Relaxed structures from a DFT study of the gas-phase protolysis SiCl(CH3)3 + HCOOH → SiCl(CH3)2(OCHO) + CH4

They can include metastable forms and fragments. Learned potentials proposed many of the starting structures.

A free molecule (3 C, 1 Cl, 7 H, 2 O and 1 Si atoms, singlet), relaxed in ωB97X-D3(BJ):
14
pbc="F F F"
C -1.433 0.735 -0.765
H -2.198 1.197 -0.123
H -0.777 1.524 -1.164
H -1.945 0.24 -1.605
Si -0.444 -0.5 0.185
C 0.902 -1.338 -0.76
H 0.473 -1.904 -1.602
H 1.609 -0.594 -1.156
H 1.449 -2.043 -0.116
Cl -1.713 -1.929 0.937
O 0.176 0.201 1.605
C 1.059 1.198 1.528
H 1.364 1.546 2.535
O 1.478 1.667 0.501
